Relaxed crystal structures

La3AlI3 (Pm-3m), relaxed in r2SCAN:
{"group": "Pm-3m", "cell": {"a": 6.438}, "sites": [["La", "3c", 0, 0.5, 0.5], ["Al", "1b", 0.5, 0.5, 0.5], ["I", "3d", 0.5, 0, 0]]}

LaAl3 (P63/mmc), relaxed in r2SCAN:
{"group": "P6_3/mmc", "cell": {"a": 6.73, "c": 4.57}, "sites": [["La", "2c", "1/3", "2/3", 0.25], ["Al", "6h", 0.8638, 0.7276, 0.25]]}

LaYbAl4 (F-43m), relaxed in r2SCAN:
{"group": "F-43m", "cell": {"a": 7.986}, "sites": [["La", "4a", 0, 0, 0], ["Yb", "4c", 0.25, 0.25, 0.25], ["Al", "16e", 0.6249, 0.6249, 0.6249]]}

CaLaAl4 (F-43m), relaxed in r2SCAN:
{"group": "F-43m", "cell": {"a": 8.065}, "sites": [["La", "4a", 0, 0, 0], ["Ca", "4c", 0.25, 0.25, 0.25], ["Al", "16e", 0.6253, 0.6253, 0.6253]]}

LaZnAl3 (I4mm), relaxed in r2SCAN:
{"group": "I4mm", "cell": {"a": 4.31, "c": 10.945}, "sites": [["La", "2a", 0, 0, 0], ["Al", "4b", 0, 0.5, 0.2465], ["Al", "2a", 0, 0, 0.3899], ["Zn", "2a", 0, 0, 0.6166]]}

LaLuAl4 (F-43m), relaxed in r2SCAN:
{"group": "F-43m", "cell": {"a": 7.937}, "sites": [["La", "4a", 0, 0, 0], ["Lu", "4c", 0.25, 0.25, 0.25], ["Al", "16e", 0.6248, 0.6248, 0.6248]]}

LaBeAl (P-6m2), relaxed in r2SCAN:
{"group": "P-6m2", "cell": {"a": 4.305, "c": 4.263}, "sites": [["La", "1a", 0, 0, 0], ["Al", "1d", "1/3", "2/3", 0.5], ["Be", "1f", "2/3", "1/3", 0.5]]}

LaMo2Al4 (I4/mmm), relaxed in r2SCAN:
{"group": "I4/mmm", "cell": {"a": 6.858, "c": 5.38}, "sites": [["La", "2a", 0, 0, 0], ["Mo", "4d", 0, 0.5, 0.25], ["Al", "8h", 0.3062, 0.3062, 0]]}

La2Al2Si (Cmcm), relaxed in r2SCAN:
{"group": "Cmcm", "cell": {"a": 4.508, "b": 26.868, "c": 4.259}, "sites": [["La", "4c", 0, 0.4261, 0.25], ["La", "4c", 0, 0.7056, 0.25], ["Al", "4c", 0, 0.0244, 0.25], ["Al", "4c", 0, 0.1195, 0.25], ["Si", "4c", 0, 0.8286, 0.25]]}
